Relaxed structures from a DFT study of these cases:
- an O vacancy with added S near the interface of amorphous SiO2 on amorphous InGaZnO4 (model 2)
- an O vacancy near the interface of amorphous SiO2 on amorphous InGaZnO4 (model 2)

They can include metastable forms and reference structures, such as a clean host or a free molecule. Learned potentials proposed many of the starting structures, and made any amorphous part.

A periodic cell (Ga20In20O149SSi35Zn20, charge +3, net moment 1 μB), relaxed in r2SCAN:
245
Lattice="11 0 0 0 11 0 0 0 26.7144" pbc="T T T"
O 1.202 7.01 0.001
Zn 8.93 0.922 0.221
O 6.901 1.312 0.193
O 3.575 9.055 0.203
Zn 10.578 3.288 0.435
O 7.215 3.821 0.56
O 6.622 6.78 0.648
Zn 5.723 0.008 0.844
O 6.744 9.389 0.877
O 9.636 10.286 1.063
Ga 2.539 10.546 1.166
Zn 2.716 7.612 1.291
Zn 0.206 6.01 1.47
O 9.404 2.286 1.645
Zn 2.246 2.606 1.635
O 9.262 5.928 1.729
O 3.875 6.152 1.652
O 0.811 4.091 1.811
O 1.387 9.161 1.755
O 4.189 0.056 1.87
O 1.548 0.88 2.1
Zn 10.551 0.799 2.465
In 5.649 6.626 2.492
In 8.179 9.459 2.489
In 7.828 3.26 2.603
O 1.383 6.769 2.885
O 3.219 3.295 3.1
In 2.866 5.323 3.305
O 7.344 7.614 3.346
O 6.764 5.037 3.45
Ga 8.486 5.997 3.445
O 6.503 2.015 3.498
Ga 4.576 10.219 3.532
O 8.92 0.105 3.555
Ga 1.515 8.579 3.636
O 3.494 8.71 3.599
O 6.431 10.197 3.735
In 0.172 3.737 3.788
Zn 4.693 2.429 4.008
O 9.19 4.241 4.053
S 10.04 8.412 4.076
O 0.201 1.777 4.206
Zn 1.992 0.967 4.314
O 4.483 6.284 4.374
O 3.94 0.623 4.541
O 9.835 6.877 4.527
Ga 7.315 0.746 4.597
O 1.157 10.179 4.622
Zn 10.163 0.292 5.145
O 1.539 4.755 5.128
Zn 6.855 8.575 5.134
Ga 5.801 5.147 5.248
Ga 3.701 7.749 5.405
O 4.566 3.723 5.549
O 1.769 7.784 5.472
O 8.692 1.461 5.727
O 5.029 9.042 5.849
O 8.489 9.361 5.859
O 6.592 6.741 6.101
O 2.36 1.891 6.237
Ga 2.794 3.695 6.18
O 6.282 0.939 6.291
O 7.115 4.24 6.286
In 0.362 6.355 6.301
In 9.128 3.36 6.438
Ga 1.149 9.575 6.449
In 4.376 0.077 6.564
O 0.025 0.051 6.89
O 9.563 5.395 6.852
O 3.907 6.731 6.98
Ga 7.777 5.861 7.246
Zn 6.226 2.773 7.271
O 2.757 9.877 7.26
Zn 7.995 0.597 7.444
Ga 0.919 1.562 7.421
O 10.971 3.139 7.444
O 10.96 8.36 7.407
Zn 5.508 7.738 7.489
Ga 9.12 8.858 7.516
O 2.819 4.183 7.934
O 8.094 2.441 8.154
O 1.083 6.107 8.293
O 8.29 7.409 8.269
Ga 3.007 6.04 8.41
O 4.444 0.672 8.59
O 8.467 10.182 8.628
Zn 3.387 2.54 8.869
Zn 0.29 4.404 8.925
O 5.421 3.123 8.964
O 7.253 5.266 8.972
O 5.458 8.84 8.962
O 1.714 1.466 9.066
In 3.551 9.767 9.21
Ga 0.689 7.884 9.27
O 2.601 7.779 9.55
O 4.285 5.869 9.764
Ga 8.75 6.203 9.785
Ga 8.649 2.756 9.869
Ga 5.724 4.701 9.881
O 0.524 9.644 10.003
Zn 9.799 10.572 10.036
O 9.996 1.516 10.087
O 9.533 4.43 10.166
O 10.317 7.157 10.223
In 5.333 1.407 10.435
In 6.919 8.893 10.406
Ga 0.725 1.938 10.524
O 3.717 2.655 10.829
O 1.056 3.796 10.777
O 7.383 2.158 11.099
O 7.869 7.092 11.149
O 3.472 10.598 11.088
Ga 3.729 7.087 11.158
O 6.072 10.658 11.281
O 8.676 9.725 11.467
Ga 2.753 3.9 11.663
O 5.967 4.743 11.7
O 5.339 7.915 11.838
In 1.557 10.099 11.758
Zn 10.563 4.652 11.959
O 0.909 1.09 12.108
O 3.031 5.661 12.205
In 9.65 7.951 12.244
O 2.722 8.245 12.292
In 7.571 0.363 12.495
Zn 6.949 3.394 12.68
O 10.795 6.309 12.811
In 6.709 6.392 12.784
In 4.355 9.655 12.811
Zn 1.47 7.036 13.195
O 0.302 9.059 13.281
O 2.548 3.412 13.413
O 6.154 1.865 13.468
O 8.102 4.747 13.516
O 10.34 3.458 13.596
O 9.015 0.702 13.806
O 8.165 7.59 13.801
O 2.447 10.465 13.807
In 0.928 2.08 13.914
O 5.671 10.495 14.137
In 3.453 5.043 14.278
O 5.262 6.209 14.369
Si 1.133 9.835 14.49
Si 9.179 4.095 14.577
Si 5.611 1.005 14.749
O 0.174 0.06 14.987
O 2.163 6.48 15.067
Si 9.528 10.972 15.126
O 4.138 1.492 15.22
Si 8.163 8.1 15.344
O 8.967 9.486 15.311
O 8.292 3.012 15.392
O 4.014 8.223 15.58
O 1.634 2.455 15.742
Si 5.288 7.219 15.681
O 1.415 8.88 15.747
O 9.859 5.001 15.751
O 6.591 8.131 15.761
O 6.599 1.152 16.03
Si 2.516 7.744 16.048
Si 3.158 2.372 16.147
O 3.876 3.943 16.142
O 9.194 0.782 16.468
Si 7.991 1.852 16.474
O 8.861 7.221 16.48
O 5.074 6.194 16.915
Si 9.389 5.825 17.075
Si 4.645 4.719 17.41
O 2.555 7.491 17.624
O 3.163 1.895 17.676
O 5.913 3.864 17.832
O 8.218 5.063 17.891
O 7.994 2.414 17.979
O 10.541 6.161 18.157
O 0.732 0.736 18.434
Si 7.396 3.813 18.487
O 3.623 4.807 18.63
Si 2.01 1.725 18.793
O 1.386 3.145 19.249
Si 2.568 7.889 19.194
O 9.85 9.732 19.302
O 2.971 9.428 19.458
Si 10.841 0.011 19.593
Si 10.845 6.519 19.713
O 1.121 7.501 19.776
O 2.876 1.051 19.993
O 3.642 7.013 20.008
O 7.351 3.802 20.096
Si 3.78 5.42 20.13
O 9.896 1.081 20.394
O 0.109 5.113 20.499
O 9.684 7.377 20.473
Si 2.546 10.568 20.535
Si 1.247 3.965 20.633
Si 9.284 8.937 20.641
O 5.233 5.181 20.719
O 0.948 10.48 20.67
O 2.64 4.707 21.019
O 7.695 8.982 21.039
Si 6.497 4.417 21.318
Si 9.386 0.528 21.835
O 0.969 2.856 21.788
O 9.813 9.917 21.893
O 7.769 0.47 22.008
O 3.198 10.42 21.985
O 7.397 5.49 22.103
O 5.933 3.254 22.295
Si 7.245 9.938 22.294
O 5.657 9.806 22.418
O 10.048 1.456 22.982
Si 4.389 10.575 23.03
Si 0.468 2.212 23.155
O 4.849 1.084 23.373
O 9.607 4.874 23.369
Si 8.264 5.804 23.407
O 8.9 7.305 23.414
Si 5.318 2.599 23.605
O 7.837 9.614 23.8
O 1.421 1.163 23.988
O 3.969 3.349 24.195
O 0.477 3.396 24.269
O 0.902 5.963 24.329
Si 8.893 8.561 24.418
O 3.864 9.912 24.416
Si 10.761 4.814 24.462
O 7.434 5.53 24.747
O 6.442 2.724 24.792
O 3.12 7.363 24.938
O 10.332 9.104 24.865
Si 2.013 6.304 25.446
O 5.585 8.287 25.421
Si 4.001 8.656 25.4
Si 1.216 1.204 25.595
Si 3.451 3.476 25.707
O 2.732 4.907 25.946
O 8.23 8.033 25.87
O 10.182 4.829 26.015
O 10.738 1.594 26.152
O 2.329 2.333 26.238
O 1.605 10.76 26.237
Si 6.315 2.778 26.397
Si 6.737 8.155 26.517
In 8.224 5.585 26.598
O 4.716 3.095 26.705
In 0.122 9.216 26.701

A periodic cell (Ga20In20O149SSi35Zn20, charge +4), relaxed in HSE06:
245
Lattice="11 0 0 0 11 0 0 0 26.7144" pbc="T T T"
Zn 8.939 0.94 0.203
O 6.92 1.335 0.177
O 3.602 9.079 0.153
Zn 10.583 3.302 0.425
O 7.238 3.841 0.552
O 6.631 6.794 0.629
Zn 5.732 10.994 0.736
O 6.788 9.403 0.87
O 9.672 10.307 1.117
Ga 2.575 10.565 1.123
Zn 2.748 7.622 1.192
Zn 0.234 6.036 1.422
O 9.409 2.287 1.643
Zn 2.27 2.643 1.622
O 9.289 6.033 1.692
O 3.873 6.181 1.668
O 1.429 9.167 1.713
O 4.234 0.051 1.829
O 0.819 4.118 1.804
O 1.612 0.893 2.076
Zn 10.592 0.799 2.413
In 5.67 6.589 2.454
In 8.188 9.501 2.503
In 7.847 3.287 2.587
O 1.364 6.814 2.898
O 3.225 3.351 3.1
In 2.862 5.371 3.305
O 7.353 7.632 3.297
O 6.797 5.067 3.442
Ga 8.54 6.042 3.41
O 6.519 2.056 3.493
Ga 4.609 10.261 3.49
O 8.911 0.1 3.639
Ga 1.661 8.586 3.58
O 3.582 8.723 3.605
In 0.19 3.771 3.767
O 6.45 10.197 3.782
Zn 4.692 2.457 3.996
O 9.228 4.3 3.974
O 0.251 1.807 4.117
Zn 2.021 0.944 4.268
O 4.496 6.291 4.372
O 3.971 0.629 4.539
O 1.18 10.127 4.529
Ga 7.314 0.805 4.598
O 9.791 6.957 4.603
S 9.711 8.544 4.588
Zn 6.701 8.478 5.032
Zn 10.225 0.473 5.12
O 1.539 4.766 5.126
Ga 5.821 5.146 5.229
Ga 3.718 7.735 5.439
O 1.791 7.782 5.448
O 4.588 3.73 5.556
O 8.7 1.525 5.735
O 8.621 8.915 5.723
O 5.035 9.024 5.912
O 6.575 6.726 6.105
O 2.352 1.907 6.202
Ga 2.808 3.699 6.17
O 6.303 0.938 6.291
O 7.139 4.244 6.274
In 0.395 6.339 6.312
Ga 1.178 9.56 6.376
In 9.137 3.382 6.521
In 4.397 0.067 6.567
O 0.081 0.055 6.797
O 9.578 5.402 6.869
O 3.9 6.729 7.007
Ga 7.779 5.859 7.238
O 2.759 9.89 7.242
Zn 6.209 2.818 7.276
Ga 0.949 1.554 7.417
O 0.011 8.347 7.399
Zn 7.996 0.679 7.458
O 10.979 3.119 7.467
Zn 5.507 7.71 7.545
Ga 9.21 8.786 7.605
O 2.834 4.178 7.921
O 8.079 2.482 8.19
O 1.084 6.09 8.305
O 8.257 7.405 8.258
Ga 3.003 6.027 8.431
O 8.576 10.221 8.47
O 4.443 0.662 8.586
Zn 3.372 2.545 8.89
O 5.412 3.125 8.977
Zn 0.277 4.397 8.957
O 7.22 5.286 8.96
O 5.449 8.834 9.005
O 1.704 1.456 9.07
In 3.542 9.763 9.209
Ga 0.695 7.873 9.303
O 2.587 7.774 9.564
O 4.273 5.871 9.787
Ga 8.706 6.192 9.803
Ga 8.638 2.746 9.917
Ga 5.71 4.701 9.899
O 0.481 9.628 10.023
O 9.978 1.5 10.096
Zn 9.746 10.556 10.052
O 9.503 4.426 10.183
O 10.254 7.188 10.177
In 5.326 1.411 10.433
Ga 0.708 1.911 10.532
In 6.785 8.832 10.55
O 3.717 2.65 10.84
O 1.038 3.766 10.789
O 7.361 2.135 11.115
O 3.428 10.538 11.093
Ga 3.691 7.067 11.198
O 7.825 7.058 11.177
O 6.023 10.671 11.295
O 8.596 9.697 11.438
Ga 2.732 3.871 11.688
O 5.982 4.731 11.706
In 1.519 10.082 11.766
O 5.293 7.896 11.902
Zn 10.538 4.62 11.994
O 0.898 1.079 12.12
O 3.02 5.628 12.223
In 9.605 7.948 12.24
O 2.677 8.22 12.313
In 7.505 0.34 12.529
Zn 6.926 3.371 12.707
O 10.767 6.319 12.749
In 6.7 6.344 12.838
In 4.272 9.64 12.863
Zn 1.421 7.029 13.239
O 0.259 9.054 13.275
O 2.519 3.402 13.432
O 6.137 1.846 13.494
O 10.318 3.423 13.612
O 8.082 4.707 13.564
O 8.957 0.616 13.826
O 8.14 7.578 13.804
O 2.398 10.448 13.812
In 0.917 2.062 13.933
O 5.62 10.489 14.133
In 3.417 5.028 14.306
O 5.234 6.179 14.385
Si 1.085 9.819 14.493
Si 9.166 4.051 14.613
Si 5.581 0.989 14.769
O 0.134 0.043 14.992
O 2.135 6.466 15.076
O 4.116 1.493 15.229
Si 9.492 10.922 15.152
O 8.976 9.424 15.348
O 8.299 2.962 15.428
Si 8.136 8.063 15.357
O 3.985 8.207 15.554
Si 5.258 7.206 15.684
O 6.559 8.119 15.748
O 1.382 8.855 15.734
O 1.624 2.437 15.75
O 9.867 4.966 15.761
O 6.571 1.119 16.043
Si 2.493 7.735 16.048
Si 3.144 2.369 16.164
O 3.852 3.942 16.159
O 9.151 0.723 16.492
Si 7.963 1.805 16.502
O 8.793 7.146 16.478
O 5.037 6.198 16.922
Si 9.395 5.79 17.085
Si 4.645 4.714 17.417
O 2.548 7.498 17.619
O 3.161 1.898 17.688
O 5.939 3.878 17.78
O 8.274 4.997 17.924
O 7.954 2.361 18.006
O 10.551 6.185 18.137
O 0.738 0.752 18.438
Si 7.392 3.782 18.489
O 3.664 4.786 18.665
Si 2.012 1.735 18.806
Si 2.572 7.897 19.189
O 1.396 3.155 19.262
O 9.857 9.75 19.285
O 2.975 9.434 19.446
Si 10.85 0.02 19.589
Si 10.85 6.534 19.696
O 1.129 7.505 19.77
O 2.878 1.056 19.997
O 3.65 7.022 19.992
O 7.307 3.799 20.09
Si 3.786 5.435 20.15
O 9.909 1.09 20.39
O 9.691 7.394 20.449
O 0.103 5.127 20.477
Si 2.55 10.569 20.522
Si 1.245 3.99 20.631
Si 9.291 8.95 20.615
O 0.954 10.482 20.661
O 5.221 5.214 20.784
O 2.628 4.739 21.024
O 7.705 8.994 21.009
Si 6.495 4.431 21.324
Si 9.394 0.533 21.821
O 0.959 2.898 21.799
O 9.814 9.923 21.873
O 7.78 0.476 21.996
O 3.212 10.423 21.967
O 7.423 5.488 22.096
O 5.955 3.255 22.293
Si 7.263 9.943 22.265
O 5.676 9.813 22.388
O 10.055 1.454 22.974
Si 4.412 10.582 22.993
Si 0.462 2.225 23.147
O 4.874 1.082 23.363
O 9.621 4.881 23.371
Si 8.283 5.813 23.396
O 8.929 7.308 23.412
Si 5.34 2.595 23.591
O 7.847 9.611 23.775
O 1.425 1.183 23.977
O 3.992 3.342 24.18
O 0.458 3.384 24.29
O 0.929 5.947 24.309
Si 8.903 8.571 24.398
O 3.89 9.916 24.38
Si 10.773 4.818 24.458
O 7.454 5.549 24.737
O 6.459 2.733 24.783
O 3.155 7.364 24.909
O 10.327 9.131 24.874
Si 2.047 6.302 25.405
O 5.613 8.313 25.414
Si 4.029 8.664 25.354
Si 1.234 1.237 25.578
Si 3.481 3.486 25.684
O 2.776 4.921 25.921
O 8.247 8.045 25.857
O 10.198 4.852 26.015
O 10.762 1.595 26.172
O 2.351 2.356 26.225
O 1.624 10.788 26.216
Si 6.337 2.8 26.381
Si 6.763 8.169 26.506
In 8.242 5.611 26.575
O 4.74 3.112 26.692
O 1.243 7.011 26.677
In 0.142 9.271 26.678

A periodic cell (Ga20In20O149SSi35Zn20, charge +3, net moment 1 μB), relaxed in HSE06:
245
Lattice="11 0 0 0 11 0 0 0 26.7144" pbc="T T T"
Zn 8.919 0.924 0.209
O 6.881 1.312 0.188
O 3.567 9.068 0.172
Zn 10.571 3.292 0.434
O 7.21 3.819 0.556
O 6.628 6.778 0.638
Zn 5.706 10.982 0.802
O 6.75 9.38 0.873
O 9.625 10.288 1.059
Ga 2.53 10.559 1.163
Zn 2.718 7.622 1.263
Zn 0.219 6.016 1.46
O 9.383 2.284 1.627
Zn 2.244 2.624 1.651
O 9.267 5.964 1.695
O 3.892 6.186 1.671
O 1.387 9.168 1.742
O 0.797 4.09 1.82
O 4.188 0.04 1.863
O 1.553 0.892 2.095
Zn 10.546 0.824 2.462
In 5.67 6.623 2.485
In 8.175 9.474 2.489
In 7.828 3.265 2.598
O 1.4 6.781 2.88
O 3.23 3.334 3.102
In 2.883 5.352 3.307
O 7.35 7.623 3.327
O 6.776 5.053 3.445
Ga 8.504 6.009 3.412
O 6.512 2.041 3.515
Ga 4.577 10.24 3.53
O 8.914 0.108 3.558
Ga 1.532 8.585 3.634
O 3.499 8.734 3.627
O 6.429 10.21 3.74
In 0.178 3.754 3.797
Zn 4.69 2.443 4.021
O 9.201 4.258 3.99
S 10.034 8.418 4.066
O 0.201 1.796 4.191
Zn 1.986 0.969 4.341
O 4.493 6.297 4.378
O 9.835 6.897 4.501
O 3.947 0.63 4.563
Ga 7.322 0.759 4.593
O 1.157 10.176 4.622
Zn 10.17 0.308 5.146
O 1.536 4.769 5.129
Zn 6.871 8.569 5.127
Ga 5.819 5.158 5.241
Ga 3.711 7.759 5.41
O 1.773 7.788 5.471
O 4.575 3.748 5.556
O 8.699 1.48 5.726
O 8.537 9.316 5.823
O 5.05 9.037 5.87
O 6.595 6.737 6.109
O 2.342 1.932 6.229
Ga 2.801 3.722 6.178
O 6.295 0.942 6.294
O 7.134 4.244 6.282
In 0.373 6.369 6.308
Ga 1.168 9.585 6.449
In 9.13 3.354 6.473
In 4.415 0.052 6.572
O 9.578 5.388 6.797
O 0.057 0.068 6.878
O 3.895 6.756 6.993
Ga 7.801 5.864 7.229
Zn 6.232 2.791 7.271
O 2.775 9.889 7.265
Zn 8.004 0.61 7.441
Ga 0.928 1.579 7.426
O 10.986 8.372 7.414
O 10.953 3.135 7.483
Zn 5.511 7.734 7.5
Ga 9.139 8.856 7.496
O 2.828 4.201 7.932
O 8.094 2.447 8.171
O 8.338 7.391 8.242
O 1.078 6.111 8.298
Ga 3.003 6.056 8.419
O 4.451 0.671 8.592
O 8.503 10.189 8.585
Zn 3.38 2.559 8.883
Zn 0.291 4.412 8.947
O 5.425 3.139 8.968
O 7.244 5.296 8.96
O 5.463 8.835 8.984
O 1.708 1.488 9.075
In 3.563 9.763 9.214
Ga 0.678 7.892 9.282
O 2.588 7.784 9.563
O 4.28 5.882 9.774
Ga 8.736 6.22 9.785
Ga 8.655 2.756 9.884
Ga 5.726 4.721 9.878
O 0.498 9.639 10.034
Zn 9.769 10.562 10.039
O 9.986 1.512 10.125
O 9.518 4.438 10.173
O 10.304 7.164 10.23
In 5.35 1.429 10.411
Ga 0.717 1.929 10.538
In 6.856 8.883 10.478
O 3.736 2.662 10.839
O 1.05 3.785 10.799
O 7.379 2.159 11.104
O 3.444 10.553 11.092
Ga 3.708 7.082 11.177
O 7.846 7.092 11.156
O 6.051 10.687 11.279
O 8.631 9.715 11.47
Ga 2.75 3.885 11.679
O 5.989 4.754 11.693
In 1.537 10.091 11.769
O 5.317 7.918 11.866
Zn 10.548 4.648 11.976
O 0.921 1.091 12.124
O 3.037 5.644 12.216
In 9.626 7.952 12.242
O 2.701 8.23 12.311
In 7.547 0.368 12.497
Zn 6.932 3.392 12.688
O 10.77 6.318 12.802
In 6.702 6.381 12.802
In 4.31 9.651 12.829
Zn 1.438 7.042 13.222
O 0.284 9.057 13.284
O 2.538 3.419 13.43
O 6.163 1.854 13.486
O 10.324 3.437 13.607
O 8.081 4.72 13.565
O 8.966 0.628 13.838
O 8.149 7.581 13.806
O 2.421 10.454 13.814
In 0.927 2.084 13.923
O 5.627 10.494 14.131
In 3.437 5.049 14.29
O 5.249 6.204 14.377
Si 1.11 9.829 14.495
Si 9.17 4.062 14.603
Si 5.599 0.995 14.753
O 0.15 0.048 14.996
O 2.154 6.479 15.074
O 4.136 1.509 15.219
Si 9.509 10.925 15.152
O 8.311 2.968 15.425
Si 8.148 8.067 15.355
O 8.998 9.423 15.352
O 4.002 8.216 15.581
O 1.636 2.442 15.744
Si 5.276 7.217 15.684
O 1.404 8.87 15.745
O 9.866 4.967 15.766
O 6.574 8.133 15.755
O 6.582 1.123 16.036
Si 2.507 7.742 16.051
Si 3.157 2.377 16.151
O 3.863 3.951 16.151
O 9.162 0.724 16.494
Si 7.975 1.807 16.493
O 8.795 7.148 16.484
O 5.064 6.197 16.918
Si 9.393 5.789 17.087
Si 4.654 4.718 17.41
O 2.549 7.487 17.623
O 3.169 1.898 17.676
O 5.937 3.873 17.791
O 8.271 4.999 17.935
O 7.961 2.362 17.999
O 10.55 6.178 18.142
O 0.746 0.741 18.431
Si 7.393 3.776 18.493
O 3.661 4.793 18.651
Si 2.022 1.725 18.794
Si 2.574 7.886 19.19
O 1.403 3.143 19.255
O 9.866 9.738 19.283
O 2.977 9.424 19.445
Si 10.855 0.012 19.584
Si 10.852 6.523 19.7
O 1.133 7.493 19.775
O 2.891 1.043 19.983
O 3.653 7.015 19.997
O 7.306 3.776 20.096
Si 3.788 5.425 20.142
O 9.911 1.083 20.378
O 0.108 5.112 20.476
O 9.695 7.388 20.453
Si 2.558 10.562 20.521
Si 1.249 3.973 20.629
Si 9.295 8.945 20.617
O 0.961 10.48 20.657
O 5.225 5.196 20.768
O 2.632 4.725 21.016
O 7.708 8.991 21.01
Si 6.489 4.409 21.328
Si 9.397 0.53 21.813
O 0.971 2.873 21.789
O 9.821 9.922 21.866
O 7.783 0.472 21.985
O 3.218 10.41 21.964
O 7.413 5.468 22.097
O 5.932 3.244 22.3
Si 7.265 9.941 22.27
O 5.679 9.81 22.397
O 10.055 1.456 22.961
Si 4.406 10.567 23.008
Si 0.467 2.218 23.148
O 4.856 1.073 23.365
O 9.617 4.882 23.363
Si 8.271 5.8 23.4
O 8.893 7.303 23.403
Si 5.317 2.586 23.604
O 7.859 9.617 23.773
O 1.417 1.172 23.984
O 3.968 3.332 24.189
O 0.465 3.391 24.268
O 0.911 5.95 24.326
Si 8.893 8.556 24.406
O 3.879 9.898 24.387
Si 10.762 4.813 24.46
O 7.446 5.526 24.738
O 6.436 2.717 24.792
O 3.125 7.359 24.919
O 10.33 9.081 24.872
Si 2.023 6.302 25.433
O 5.582 8.286 25.423
Si 4 8.652 25.38
Si 1.215 1.225 25.588
Si 3.455 3.477 25.697
O 2.754 4.913 25.931
O 8.219 8.038 25.85
O 10.175 4.828 26.005
O 10.739 1.6 26.148
O 2.328 2.347 26.231
O 1.602 10.781 26.233
Si 6.309 2.777 26.394
Si 6.739 8.151 26.51
In 8.22 5.579 26.587
O 4.714 3.099 26.697
O 1.22 7.001 26.703
In 0.117 9.255 26.694

A periodic cell (Ga20In20O149SSi35Zn20, charge +2), relaxed in HSE06:
245
Lattice="11 0 0 0 11 0 0 0 26.7144" pbc="T T T"
Zn 8.923 0.911 0.224
O 6.894 1.293 0.181
O 3.579 9.051 0.174
Zn 10.569 3.282 0.439
O 7.213 3.805 0.561
O 6.667 6.785 0.658
O 6.801 9.377 0.906
Zn 5.763 10.986 0.916
O 9.649 10.287 1.046
Ga 2.545 10.543 1.159
Zn 2.75 7.608 1.303
Zn 0.227 6.009 1.488
O 9.379 2.28 1.626
Zn 2.228 2.609 1.646
O 9.275 5.911 1.718
O 3.955 6.174 1.661
O 1.401 9.155 1.712
O 0.789 4.066 1.817
O 4.189 0.012 1.881
O 1.546 0.877 2.076
Zn 10.54 0.816 2.469
In 5.708 6.637 2.515
In 8.257 9.418 2.522
In 7.837 3.264 2.624
O 1.46 6.734 2.851
O 3.24 3.315 3.072
In 2.926 5.326 3.291
O 7.377 7.621 3.387
O 8.893 0.11 3.542
O 6.492 2.017 3.467
O 6.793 5.053 3.471
Ga 8.542 6.006 3.461
Ga 1.431 8.564 3.61
O 3.443 8.708 3.601
Ga 4.546 10.198 3.562
O 6.406 10.194 3.731
In 0.178 3.751 3.804
Zn 4.689 2.433 4.017
O 9.198 4.227 4.027
S 10.122 8.416 4.033
O 0.193 1.787 4.192
Zn 1.967 0.957 4.31
O 4.495 6.307 4.378
O 3.911 0.633 4.532
O 9.894 6.836 4.509
Ga 7.283 0.742 4.58
O 1.161 10.189 4.624
Zn 10.116 0.295 5.145
O 1.528 4.755 5.125
Zn 6.855 8.643 5.171
Ga 5.803 5.168 5.254
Ga 3.655 7.761 5.384
O 4.54 3.764 5.524
O 1.728 7.793 5.489
O 8.645 1.495 5.684
O 4.96 9.068 5.838
O 6.59 6.761 6.114
Ga 2.78 3.718 6.176
O 8.179 9.663 6.158
O 6.201 0.986 6.26
O 2.354 1.912 6.257
O 7.094 4.247 6.312
In 0.296 6.382 6.271
Ga 1.112 9.578 6.43
In 9.092 3.321 6.485
In 4.316 0.103 6.555
O 10.998 0.067 6.883
O 9.544 5.354 6.859
O 3.876 6.758 6.974
Ga 7.771 5.86 7.243
Zn 6.23 2.751 7.281
O 2.702 9.924 7.283
Zn 7.896 0.443 7.365
Ga 0.91 1.558 7.424
O 10.899 8.399 7.424
O 10.933 3.113 7.477
Zn 5.475 7.77 7.461
Ga 9.058 8.904 7.565
O 2.8 4.203 7.931
O 8.073 2.334 8.16
O 1.05 6.13 8.26
O 8.306 7.39 8.261
Ga 2.975 6.065 8.394
O 4.436 0.674 8.591
O 8.396 10.138 8.809
Zn 3.365 2.563 8.879
Zn 0.266 4.426 8.903
O 5.411 3.138 8.969
O 7.236 5.277 8.976
O 5.441 8.824 8.978
O 1.694 1.488 9.076
In 3.552 9.762 9.197
Ga 0.652 7.897 9.26
O 2.569 7.786 9.543
O 4.246 5.87 9.762
Ga 8.729 6.212 9.786
Ga 8.635 2.733 9.854
Ga 5.703 4.725 9.871
O 0.494 9.634 10.053
Zn 9.791 10.588 10.107
O 9.987 1.527 10.162
O 9.505 4.424 10.158
O 10.306 7.147 10.234
In 6.986 8.977 10.328
In 5.339 1.424 10.401
Ga 0.72 1.951 10.538
O 3.726 2.666 10.841
O 1.05 3.805 10.791
O 7.367 2.166 11.102
O 7.849 7.142 11.131
O 3.456 10.575 11.074
Ga 3.711 7.095 11.151
O 6.073 10.68 11.259
O 8.673 9.739 11.557
Ga 2.748 3.904 11.668
O 5.973 4.776 11.689
O 5.309 7.918 11.846
In 1.556 10.098 11.77
Zn 10.543 4.659 11.95
O 0.935 1.102 12.122
O 3.033 5.663 12.21
In 9.63 7.951 12.247
O 2.705 8.247 12.285
In 7.55 0.378 12.5
Zn 6.933 3.413 12.664
O 10.773 6.317 12.807
In 6.68 6.433 12.755
In 4.36 9.656 12.767
Zn 1.443 7.06 13.195
O 0.306 9.048 13.301
O 2.547 3.436 13.427
O 6.168 1.877 13.484
O 10.332 3.45 13.601
O 8.084 4.73 13.55
O 8.15 7.566 13.811
O 2.441 10.46 13.809
O 8.96 0.668 13.854
In 0.934 2.101 13.912
O 5.638 10.509 14.115
In 3.447 5.074 14.27
O 5.258 6.219 14.377
Si 1.131 9.839 14.495
Si 9.171 4.076 14.586
Si 5.608 1.008 14.742
O 0.158 0.054 14.987
O 2.164 6.502 15.065
Si 9.517 10.937 15.145
O 4.145 1.518 15.214
Si 8.156 8.073 15.349
O 8.999 9.435 15.333
O 8.323 2.985 15.428
O 4.019 8.227 15.601
O 1.641 2.448 15.738
Si 5.289 7.224 15.685
O 9.864 4.984 15.754
O 6.586 8.142 15.765
O 1.427 8.899 15.763
O 6.59 1.134 16.029
Si 2.519 7.756 16.05
Si 3.165 2.389 16.138
O 3.868 3.963 16.143
O 9.171 0.727 16.496
Si 7.986 1.815 16.482
O 8.812 7.171 16.493
O 5.082 6.201 16.92
Si 9.397 5.799 17.078
Si 4.663 4.722 17.401
O 2.554 7.48 17.622
O 3.181 1.906 17.664
O 5.945 3.873 17.786
O 8.275 5.01 17.93
O 7.971 2.369 17.992
O 10.559 6.174 18.138
O 0.764 0.735 18.423
Si 7.402 3.782 18.486
O 3.676 4.792 18.648
Si 2.038 1.722 18.782
O 1.416 3.137 19.25
Si 2.587 7.878 19.187
O 9.888 9.731 19.277
O 2.992 9.416 19.443
Si 10.874 0.008 19.576
Si 10.864 6.516 19.695
O 1.147 7.483 19.776
O 2.912 1.038 19.966
O 3.668 7.009 19.995
O 7.314 3.78 20.09
Si 3.801 5.419 20.141
O 9.926 1.079 20.366
O 9.71 7.383 20.449
O 0.117 5.103 20.467
Si 2.579 10.561 20.515
Si 1.26 3.965 20.625
Si 9.314 8.941 20.613
O 0.982 10.482 20.651
O 5.233 5.187 20.777
O 2.641 4.721 21.01
O 7.728 8.988 21.005
Si 6.499 4.397 21.335
Si 9.411 0.53 21.803
O 0.984 2.863 21.781
O 9.842 9.923 21.856
O 7.797 0.467 21.968
O 3.244 10.416 21.955
O 7.421 5.45 22.11
O 5.942 3.222 22.296
Si 7.285 9.936 22.268
O 5.699 9.799 22.39
O 10.063 1.46 22.948
Si 4.426 10.549 23.012
Si 0.477 2.216 23.146
O 4.88 1.053 23.376
O 9.641 4.897 23.357
Si 8.284 5.798 23.41
O 8.887 7.309 23.395
Si 5.335 2.571 23.611
O 7.887 9.626 23.767
O 1.422 1.167 23.976
O 3.984 3.316 24.186
O 0.477 3.393 24.255
O 0.937 5.944 24.332
Si 8.91 8.555 24.41
O 3.892 9.86 24.372
Si 10.78 4.816 24.464
O 6.456 2.712 24.793
O 7.47 5.521 24.751
O 3.162 7.333 24.927
O 10.356 9.065 24.863
Si 2.047 6.29 25.45
O 5.614 8.294 25.445
Si 4.026 8.634 25.394
Si 1.223 1.214 25.586
Si 3.469 3.458 25.697
O 2.774 4.895 25.932
O 8.241 8.045 25.851
O 10.181 4.819 25.999
O 10.748 1.598 26.135
O 2.337 2.335 26.219
O 1.621 10.771 26.218
Si 6.323 2.759 26.4
Si 6.771 8.16 26.535
In 8.229 5.56 26.611
O 4.726 3.073 26.691
O 1.241 6.982 26.711
In 0.136 9.243 26.697
